Relaxed structures from a DFT study of C2H4 adsorbed on hydroxylated α-Al2O3(0001), with 15.3 bridging OH per nm²

They can include metastable forms and reference structures, such as a clean host or a free molecule. Learned potentials proposed many of the starting structures, and made any amorphous part.

A slab (Al49C2H25O84), relaxed in r2SCAN+rVV10 with the first 35 atoms held:
160
Lattice="12.5758 0 0 -6.2879 10.891 0 0 0 28" pbc="T T F"
Al 0.001 0 5
Al 8.085 1.556 5
Al 3.594 3.112 5
Al -0.897 4.668 5
Al 7.187 6.224 5
Al 2.696 7.78 5
Al -1.796 9.335 5
O 11.002 0.59 5.137
O 1.299 1.069 5.137
O 3.871 1.453 5.137
O 6.511 2.146 5.137
O 9.383 2.625 5.137
O -0.621 3.009 5.137
O 2.019 3.702 5.137
O 4.892 4.181 5.137
O 7.464 4.565 5.137
O -2.472 5.258 5.137
O 0.401 5.737 5.137
O 2.972 6.121 5.137
O 5.612 6.814 5.137
O -4.091 7.293 5.137
O -1.519 7.677 5.137
O 1.121 8.369 5.137
O 3.994 8.848 5.137
O 6.565 9.233 5.137
O -3.37 9.925 5.137
O -0.498 10.404 5.137
O 2.074 10.789 5.137
Al 5.391 1.038 6.002
Al 0.899 2.594 6.002
Al 8.984 4.149 6.002
Al 4.492 5.705 6.002
Al 0.001 7.261 6.002
Al -4.49 8.817 6.002
Al 3.594 10.373 6.002
Al 2.696 0.519 6.281
Al 10.78 2.075 6.281
Al 6.289 3.631 6.281
Al 1.797 5.187 6.281
Al -2.694 6.743 6.281
Al 5.391 8.299 6.281
Al 0.899 9.854 6.281
O 4.275 0.066 7.28
O 6.789 0.559 7.278
O 9.598 0.933 7.279
O -0.216 1.622 7.281
O 2.297 2.115 7.278
O 5.107 2.489 7.279
O 7.869 3.177 7.281
O 10.382 3.671 7.278
O 0.615 4.045 7.279
O 3.377 4.733 7.281
O 5.891 5.227 7.278
O 8.7 5.601 7.279
O -1.114 6.289 7.28
O 1.399 6.783 7.278
O 4.208 7.156 7.279
O 6.97 7.845 7.28
O -3.092 8.338 7.277
O -0.283 8.712 7.279
O 2.478 9.401 7.28
O 4.992 9.895 7.278
O -4.775 10.268 7.279
Al 2.696 7.778 8.15
Al 0.001 -0.001 8.151
Al 8.085 1.554 8.152
Al 3.595 3.11 8.151
Al -0.897 4.667 8.151
Al 7.188 6.222 8.151
Al -1.795 9.334 8.15
Al 5.387 1.038 8.612
Al 0.896 2.595 8.611
Al 8.98 4.15 8.612
Al 4.489 5.706 8.611
Al -0.002 7.263 8.611
Al -4.494 8.818 8.611
Al 3.59 10.374 8.612
O 8.359 0.121 9.465
O 11.185 0.478 9.469
O 1.112 0.965 9.466
O 3.868 1.677 9.463
O 6.694 2.034 9.468
O 9.197 2.521 9.467
O -0.622 3.233 9.464
O 2.203 3.59 9.468
O 4.706 4.077 9.466
O 7.462 4.788 9.464
O -2.289 5.145 9.468
O 0.214 5.633 9.467
O 2.97 6.344 9.463
O 5.797 6.701 9.467
O 8.298 7.188 9.466
O -1.522 7.899 9.462
O 1.304 8.257 9.469
O 3.808 8.743 9.465
O 6.564 9.456 9.463
O -3.187 9.813 9.467
O -0.685 10.299 9.465
Al 2.696 0.518 10.386
Al 10.781 2.074 10.387
Al 6.289 3.629 10.387
Al 1.799 5.186 10.388
Al -2.695 6.742 10.385
Al 5.393 8.297 10.386
Al 0.897 9.853 10.391
Al 12.554 0.021 10.723
Al 8.063 1.576 10.724
Al 3.571 3.132 10.722
Al -0.919 4.688 10.721
Al 7.164 6.243 10.722
Al 2.677 7.798 10.718
Al -1.819 9.356 10.721
O 6.934 0.445 11.607
H 4.821 0.599 11.649
O 9.605 1.1 11.569
O -0.422 1.542 11.628
O 2.445 2 11.609
H 0.332 2.155 11.649
O 5.112 2.656 11.568
O 7.662 3.097 11.629
O -2.043 3.557 11.612
O 0.622 4.214 11.569
O 3.17 4.654 11.627
O 6.04 5.111 11.61
O 8.707 5.768 11.569
O -1.315 6.215 11.623
O 1.551 6.671 11.612
H -0.566 6.836 11.61
O 4.217 7.322 11.565
O 6.764 7.765 11.628
O -2.944 8.223 11.609
H 7.517 8.38 11.648
O -0.279 8.882 11.567
O 2.28 9.323 11.622
O 5.142 9.778 11.61
H 3.031 9.941 11.641
O -4.769 10.434 11.567
O -2.221 10.877 11.626
H 8.414 3.712 11.652
H 3.922 5.269 11.65
H 7.3 0.164 12.449
H 2.84 1.715 12.437
H -1.643 3.268 12.436
H 6.435 4.825 12.437
H 1.935 6.385 12.444
H -2.55 7.949 12.441
H 5.537 9.492 12.436
H 9.771 1.358 12.475
H 5.278 2.913 12.474
H 0.797 4.463 12.476
H 8.867 6.037 12.473
H 4.39 7.564 12.474
H -0.144 9.11 12.488
H -4.597 10.688 12.473
H 1.631 8.532 13.71
H -0.259 6.94 13.797
C 1.101 8.321 14.636
C 0.084 7.468 14.682
H 1.433 8.845 15.526
H -0.444 7.266 15.608

A slab (Al49C2H25O84), relaxed in r2SCAN+rVV10 with the first 35 atoms held:
160
Lattice="12.5758 0 0 -6.2879 10.891 0 0 0 28" pbc="T T F"
Al 0.001 0 5
Al 8.085 1.556 5
Al 3.594 3.112 5
Al -0.897 4.668 5
Al 7.187 6.224 5
Al 2.696 7.78 5
Al -1.796 9.335 5
O 11.002 0.59 5.137
O 1.299 1.069 5.137
O 3.871 1.453 5.137
O 6.511 2.146 5.137
O 9.383 2.625 5.137
O -0.621 3.009 5.137
O 2.019 3.702 5.137
O 4.892 4.181 5.137
O 7.464 4.565 5.137
O -2.472 5.258 5.137
O 0.401 5.737 5.137
O 2.972 6.121 5.137
O 5.612 6.814 5.137
O -4.091 7.293 5.137
O -1.519 7.677 5.137
O 1.121 8.369 5.137
O 3.994 8.848 5.137
O 6.565 9.233 5.137
O -3.37 9.925 5.137
O -0.498 10.404 5.137
O 2.074 10.789 5.137
Al 5.391 1.038 6.002
Al 0.899 2.594 6.002
Al 8.984 4.149 6.002
Al 4.492 5.705 6.002
Al 0.001 7.261 6.002
Al -4.49 8.817 6.002
Al 3.594 10.373 6.002
Al 2.696 0.519 6.281
Al 10.78 2.075 6.281
Al 6.289 3.631 6.281
Al 1.797 5.187 6.281
Al -2.694 6.742 6.281
Al 5.391 8.298 6.281
Al 0.899 9.854 6.281
O 4.275 0.066 7.281
O 6.789 0.559 7.277
O 9.598 0.933 7.279
O -0.216 1.621 7.281
O 2.297 2.115 7.278
O 5.106 2.489 7.279
O 7.868 3.177 7.28
O 10.382 3.671 7.278
O 0.614 4.045 7.279
O 3.377 4.733 7.281
O 5.89 5.227 7.278
O 8.7 5.6 7.279
O -1.114 6.289 7.281
O 1.399 6.782 7.279
O 4.208 7.156 7.279
O 6.97 7.845 7.281
O -3.092 8.338 7.278
O -0.283 8.712 7.279
O 2.479 9.4 7.28
O 4.992 9.894 7.278
O -4.775 10.268 7.279
Al -6.286 10.89 8.149
Al 8.086 1.554 8.151
Al 3.594 3.111 8.151
Al -0.897 4.666 8.152
Al 7.188 6.222 8.151
Al 2.696 7.778 8.151
Al -1.795 9.334 8.151
Al 5.387 1.039 8.611
Al 0.895 2.594 8.612
Al 8.98 4.149 8.612
Al 4.489 5.706 8.612
Al -0.003 7.261 8.612
Al -4.493 8.817 8.611
Al 3.591 10.374 8.611
O 8.358 0.12 9.461
O 11.186 0.478 9.47
O 1.113 0.964 9.465
O 3.869 1.677 9.463
O 6.694 2.034 9.467
O 9.196 2.519 9.466
O -0.623 3.232 9.465
O 2.202 3.59 9.469
O 4.705 4.076 9.466
O 7.462 4.789 9.463
O -2.288 5.145 9.468
O 0.214 5.632 9.468
O 2.971 6.344 9.464
O 5.796 6.702 9.468
O 8.299 7.188 9.466
O -1.521 7.9 9.464
O 1.304 8.257 9.468
O 3.808 8.744 9.466
O 6.563 9.456 9.463
O -3.186 9.813 9.467
O -0.685 10.3 9.466
Al 2.698 0.518 10.386
Al 10.778 2.073 10.392
Al 6.289 3.629 10.387
Al 1.798 5.185 10.387
Al -2.694 6.74 10.388
Al 5.392 8.297 10.387
Al 0.897 9.853 10.385
Al 12.558 0.019 10.718
Al 8.062 1.577 10.721
Al 3.571 3.132 10.723
Al -0.92 4.687 10.725
Al 7.164 6.244 10.722
Al 2.674 7.799 10.722
Al -1.819 9.355 10.722
O 6.937 0.444 11.61
H 4.823 0.6 11.649
O 9.602 1.101 11.567
O -0.416 1.542 11.625
O 2.447 1.999 11.61
H 0.335 2.16 11.645
O 5.112 2.655 11.567
O 7.66 3.098 11.626
O -2.049 3.556 11.607
H 8.415 3.71 11.649
O 0.622 4.211 11.569
O 3.171 4.654 11.629
O 6.039 5.111 11.61
H 3.925 5.267 11.649
O 8.705 5.768 11.568
O -1.321 6.208 11.63
O 1.551 6.669 11.613
O 4.215 7.326 11.569
O 6.763 7.765 11.627
O -2.943 8.223 11.611
O -0.276 8.879 11.569
O 2.277 9.327 11.621
O 5.144 9.782 11.611
H 3.025 9.95 11.607
O -4.766 10.433 11.565
O -2.218 10.876 11.628
H -0.569 6.824 11.652
H 7.515 8.38 11.65
H 7.332 0.169 12.441
H 2.842 1.711 12.436
H -1.685 3.274 12.449
H 6.434 4.826 12.436
H 1.95 6.379 12.436
H -2.547 7.937 12.437
H 5.528 9.494 12.443
H 9.741 1.318 12.49
H 5.283 2.91 12.473
H 0.788 4.47 12.475
H 8.871 6.024 12.474
H 4.394 7.571 12.476
H -0.115 9.15 12.473
H -4.593 10.675 12.474
H 11.506 0.705 13.724
H 3.349 9.977 13.766
C 10.965 0.477 14.64
C 3.672 10.499 14.662
H 11.276 0.996 15.54
H 3.134 10.281 15.578

A slab (Al49C2H25O84), relaxed in r2SCAN+rVV10 with the first 35 atoms held:
160
Lattice="12.5758 0 0 -6.2879 10.891 0 0 0 28" pbc="T T F"
Al 0.001 0 5
Al 8.085 1.556 5
Al 3.594 3.112 5
Al -0.897 4.668 5
Al 7.187 6.224 5
Al 2.696 7.78 5
Al -1.796 9.335 5
O 11.002 0.59 5.137
O 1.299 1.069 5.137
O 3.871 1.453 5.137
O 6.511 2.146 5.137
O 9.383 2.625 5.137
O -0.621 3.009 5.137
O 2.019 3.702 5.137
O 4.892 4.181 5.137
O 7.464 4.565 5.137
O -2.472 5.258 5.137
O 0.401 5.737 5.137
O 2.972 6.121 5.137
O 5.612 6.814 5.137
O -4.091 7.293 5.137
O -1.519 7.677 5.137
O 1.121 8.369 5.137
O 3.994 8.848 5.137
O 6.565 9.233 5.137
O -3.37 9.925 5.137
O -0.498 10.404 5.137
O 2.074 10.789 5.137
Al 5.391 1.038 6.002
Al 0.899 2.594 6.002
Al 8.984 4.149 6.002
Al 4.492 5.705 6.002
Al 0.001 7.261 6.002
Al -4.49 8.817 6.002
Al 3.594 10.373 6.002
Al 2.696 0.519 6.281
Al 10.78 2.075 6.281
Al 6.289 3.631 6.281
Al 1.797 5.187 6.281
Al -2.694 6.742 6.281
Al 5.39 8.299 6.281
Al 0.899 9.854 6.281
O 4.275 0.066 7.281
O 6.788 0.559 7.278
O 9.597 0.933 7.279
O -0.216 1.622 7.28
O 2.297 2.115 7.278
O 5.106 2.489 7.28
O 7.868 3.178 7.281
O 10.382 3.671 7.278
O 0.615 4.045 7.279
O 3.377 4.733 7.281
O 5.89 5.227 7.278
O 8.699 5.601 7.279
O -1.115 6.289 7.281
O 1.399 6.783 7.278
O 4.208 7.156 7.279
O 6.97 7.845 7.28
O -3.092 8.338 7.278
O -0.284 8.712 7.279
O 2.478 9.401 7.28
O 4.992 9.895 7.277
O -4.775 10.268 7.279
Al 0.001 -0.001 8.15
Al 8.085 1.555 8.151
Al 3.594 3.11 8.152
Al -0.897 4.666 8.151
Al 7.187 6.222 8.15
Al 2.696 7.778 8.151
Al -1.795 9.334 8.15
Al 5.386 1.039 8.612
Al 0.896 2.594 8.612
Al 8.98 4.151 8.611
Al 4.489 5.706 8.612
Al -0.002 7.262 8.611
Al -4.494 8.819 8.611
Al 3.59 10.374 8.611
O 8.36 0.121 9.463
O 11.185 0.479 9.466
O 1.111 0.964 9.464
O 3.868 1.677 9.465
O 6.694 2.034 9.469
O 9.196 2.521 9.466
O -0.623 3.233 9.463
O 2.203 3.59 9.468
O 4.705 4.077 9.467
O 7.462 4.789 9.464
O -2.289 5.146 9.468
O 0.214 5.633 9.466
O 2.971 6.344 9.464
O 5.795 6.701 9.468
O 8.299 7.189 9.467
O -1.522 7.9 9.464
O 1.305 8.257 9.468
O 3.806 8.744 9.466
O 6.561 9.455 9.461
O -3.187 9.813 9.47
O -0.684 10.299 9.465
Al 2.693 0.518 10.391
Al 10.78 2.074 10.386
Al 6.289 3.63 10.387
Al 1.798 5.185 10.388
Al -2.693 6.742 10.387
Al 5.389 8.298 10.385
Al 0.901 9.853 10.386
Al 12.552 0.021 10.72
Al 8.062 1.577 10.723
Al 3.571 3.131 10.724
Al -0.921 4.689 10.722
Al 7.165 6.243 10.721
Al 2.673 7.799 10.722
Al -1.816 9.355 10.719
O 6.938 0.443 11.61
H 4.826 0.605 11.643
O 9.604 1.099 11.567
O -0.425 1.542 11.626
O 2.442 2.001 11.607
H 0.33 2.155 11.649
O 5.113 2.656 11.569
O 7.662 3.098 11.628
O -2.046 3.556 11.61
H 8.416 3.711 11.649
O 0.62 4.213 11.568
O 3.17 4.653 11.63
O 6.041 5.113 11.613
O 8.706 5.77 11.569
O -1.322 6.21 11.627
O 1.549 6.667 11.611
H -0.569 6.825 11.649
O 4.215 7.324 11.57
O 6.769 7.771 11.623
O -2.941 8.227 11.615
H 7.518 8.391 11.61
O -0.275 8.878 11.566
O 2.273 9.321 11.628
O 5.141 9.779 11.609
H 3.026 9.936 11.648
O -4.772 10.438 11.564
O -2.213 10.879 11.624
H 3.923 5.268 11.652
H 7.334 0.157 12.436
H 2.805 1.718 12.449
H -1.651 3.27 12.436
H 6.441 4.824 12.436
H 1.944 6.381 12.437
H -2.549 7.935 12.442
H 5.535 9.508 12.441
H 9.775 1.353 12.473
H 5.279 2.914 12.475
H 0.786 4.469 12.474
H 8.88 6.021 12.476
H 4.375 7.595 12.473
H -0.102 9.123 12.474
H -4.64 10.663 12.487
H -2.924 10.106 13.735
H -4.839 8.544 13.807
C -3.51 9.959 14.639
C -4.541 9.122 14.677
H -3.221 10.533 15.514
H -5.124 8.984 15.581

A slab (Al49C2H25O84), relaxed in r2SCAN+rVV10 with the first 35 atoms held:
160
Lattice="12.5758 0 0 -6.2879 10.891 0 0 0 28" pbc="T T F"
Al 0.001 0 5
Al 8.085 1.556 5
Al 3.594 3.112 5
Al -0.897 4.668 5
Al 7.187 6.224 5
Al 2.696 7.78 5
Al -1.796 9.335 5
O 11.002 0.59 5.137
O 1.299 1.069 5.137
O 3.871 1.453 5.137
O 6.511 2.146 5.137
O 9.383 2.625 5.137
O -0.621 3.009 5.137
O 2.019 3.702 5.137
O 4.892 4.181 5.137
O 7.464 4.565 5.137
O -2.472 5.258 5.137
O 0.401 5.737 5.137
O 2.972 6.121 5.137
O 5.612 6.814 5.137
O -4.091 7.293 5.137
O -1.519 7.677 5.137
O 1.121 8.369 5.137
O 3.994 8.848 5.137
O 6.565 9.233 5.137
O -3.37 9.925 5.137
O -0.498 10.404 5.137
O 2.074 10.789 5.137
Al 5.391 1.038 6.002
Al 0.899 2.594 6.002
Al 8.984 4.149 6.002
Al 4.492 5.705 6.002
Al 0.001 7.261 6.002
Al -4.49 8.817 6.002
Al 3.594 10.373 6.002
Al 2.696 0.519 6.281
Al 10.78 2.075 6.281
Al 6.289 3.631 6.281
Al 1.797 5.187 6.281
Al -2.694 6.743 6.281
Al 5.39 8.299 6.281
Al 0.899 9.854 6.281
O 4.275 0.065 7.281
O 6.789 0.559 7.278
O 9.598 0.933 7.279
O -0.216 1.621 7.281
O 2.297 2.115 7.278
O 5.106 2.489 7.279
O 7.868 3.177 7.281
O 10.382 3.67 7.278
O 0.615 4.045 7.279
O 3.377 4.733 7.281
O 5.89 5.227 7.278
O 8.699 5.6 7.279
O -1.114 6.289 7.28
O 1.399 6.783 7.278
O 4.208 7.157 7.279
O 6.97 7.845 7.28
O -3.092 8.338 7.278
O -0.283 8.712 7.279
O 2.479 9.401 7.28
O 4.992 9.894 7.278
O -4.775 10.268 7.279
Al 7.187 6.223 8.149
Al 8.085 1.555 8.15
Al 3.595 3.11 8.151
Al -0.897 4.666 8.151
Al 2.696 7.778 8.15
Al -1.795 9.334 8.152
Al -6.286 10.89 8.151
Al 5.387 1.038 8.612
Al 0.896 2.594 8.612
Al 8.98 4.151 8.611
Al 4.489 5.706 8.612
Al -0.003 7.262 8.612
Al -4.494 8.817 8.611
Al 3.59 10.374 8.611
O 8.36 0.121 9.464
O 11.186 0.478 9.468
O 1.112 0.964 9.466
O 3.869 1.676 9.464
O 6.694 2.034 9.468
O 9.197 2.521 9.466
O -0.623 3.232 9.464
O 2.202 3.589 9.468
O 4.704 4.075 9.465
O 7.459 4.788 9.462
O -2.287 5.145 9.466
O 0.214 5.632 9.466
O 2.971 6.345 9.464
O 5.796 6.703 9.467
O 8.298 7.187 9.465
O -1.522 7.9 9.464
O 1.304 8.258 9.468
O 3.807 8.744 9.466
O 6.564 9.456 9.464
O -3.187 9.813 9.468
O -0.685 10.3 9.467
Al 2.696 0.517 10.387
Al 10.781 2.074 10.386
Al 6.288 3.629 10.388
Al 1.798 5.185 10.387
Al -2.693 6.74 10.388
Al 5.39 8.297 10.385
Al 0.898 9.853 10.387
Al 12.554 0.021 10.722
Al 8.062 1.575 10.721
Al 3.571 3.132 10.723
Al -0.92 4.689 10.721
Al 7.167 6.241 10.719
Al 2.671 7.8 10.721
Al -1.82 9.354 10.725
O 6.938 0.445 11.611
O 9.604 1.099 11.567
O -0.424 1.542 11.629
O 2.447 1.999 11.611
O 5.113 2.657 11.57
O 7.666 3.101 11.624
O -2.046 3.556 11.61
H 8.419 3.717 11.62
O 0.62 4.211 11.568
O 3.17 4.654 11.627
O 6.029 5.116 11.596
H 3.924 5.268 11.646
O 8.709 5.766 11.559
O -1.322 6.209 11.627
O 1.548 6.667 11.61
O 4.213 7.327 11.571
O 6.766 7.764 11.629
O -2.948 8.223 11.607
H 7.522 8.377 11.645
O -0.277 8.878 11.567
O 2.271 9.322 11.628
O 5.143 9.778 11.611
H 3.024 9.937 11.648
O -4.769 10.435 11.569
O -2.22 10.876 11.629
H 4.822 0.599 11.65
H 0.329 2.158 11.65
H -0.57 6.825 11.651
H 7.334 0.156 12.436
H 2.844 1.714 12.437
H -1.649 3.273 12.437
H 1.946 6.38 12.436
H -2.576 7.934 12.444
H 5.542 9.495 12.436
H 9.774 1.357 12.472
H 5.28 2.909 12.477
H 0.786 4.473 12.473
H 6.355 4.858 12.461
H 8.893 5.971 12.476
H 4.364 7.602 12.475
H -0.11 9.129 12.475
H -4.601 10.697 12.473
H 7.075 6.656 13.748
H 7.967 4.32 13.816
C 7.84 4.925 14.71
C 7.366 6.166 14.673
H 8.121 4.459 15.648
H 7.25 6.744 15.583
